Relaxed structures: Fddd Ag2SO4(011) on P4mm BaTiO3(110)

1 cell of Ag2SO4(011) on 2 of BaTiO3(110), with [100] along [1-10]; the film is strained by −0.3% and −2.6% in the plane and +2.7% along its normal. The learned potential PET-MAD placed the film on the substrate, for up to three pairs of terminations. DFT then relaxed up to 6 Å on each side of the interface, with the rest of the substrate held and the rest of the film rigid, and the same atoms of each slab alone.

The strained slab of Fddd Ag2SO4(011) alone (20 Ag, 40 O and 10 S atoms), relaxed in r2SCAN+rVV10:
70
Lattice="0 5.6231 0 -8.0758 0 0 0 0 32" pbc="T T F"
O -6.253 4.266 6.62
O -2.208 4.444 6.62
Ag -1.329 0.768 6.936
Ag -5.37 2.319 6.933
O -4.818 0.317 7.646
O -0.779 2.769 7.652
S -2.008 3.606 7.812
S -6.046 5.104 7.811
O -7.226 0.363 8.005
O -3.189 2.723 7.998
O -5.876 4.271 9.045
O -1.842 4.436 9.048
Ag -3.256 0.766 9.407
Ag -7.293 2.328 9.412
Ag -4.009 3.665 10.356
Ag -8.037 5.068 10.355
O -1.356 1.402 10.715
O -5.395 1.687 10.717
O -4.045 0.017 11.82
O -0.051 3.111 11.814
S -5.274 0.845 11.94
S -1.252 2.25 11.934
O -2.48 3.078 12.058
O -6.477 5.609 12.06
O -1.117 1.408 13.151
O -5.171 1.694 13.153
Ag -6.469 3.676 13.464
Ag -2.417 5.027 13.467
Ag -7.281 0.876 14.473
Ag -3.236 2.233 14.473
O -4.529 4.213 14.784
O -0.505 4.497 14.785
O -3.226 0.299 15.877
O -7.22 2.829 15.884
S -0.373 3.656 16.003
S -4.427 5.061 15.998
O -5.655 0.267 16.121
O -1.576 2.798 16.124
O -4.292 4.219 17.215
O -0.271 4.506 17.216
Ag -1.569 0.864 17.528
Ag -5.592 2.216 17.53
Ag -2.38 3.687 18.537
Ag -6.411 5.044 18.536
O -7.705 1.402 18.847
O -3.68 1.685 18.848
O -2.319 0.017 19.947
O -6.401 3.111 19.941
S -3.548 0.845 20.067
S -7.602 2.25 20.061
O -0.754 3.078 20.184
O -4.751 5.609 20.187
O -7.478 1.405 21.279
O -3.444 1.696 21.282
Ag -4.848 3.637 21.669
Ag -0.797 5.07 21.672
Ag -5.582 0.76 22.585
Ag -1.548 2.344 22.588
O -2.959 4.311 22.961
O -6.992 4.423 22.962
O -1.631 0.393 24.048
O -5.672 2.715 24.05
S -6.843 3.613 24.213
S -2.805 5.122 24.211
O -4.036 0.33 24.374
O -0.001 2.785 24.376
Ag -7.492 0.792 25.051
Ag -3.455 2.323 25.05
O -2.607 4.265 25.389
O -6.643 4.471 25.389
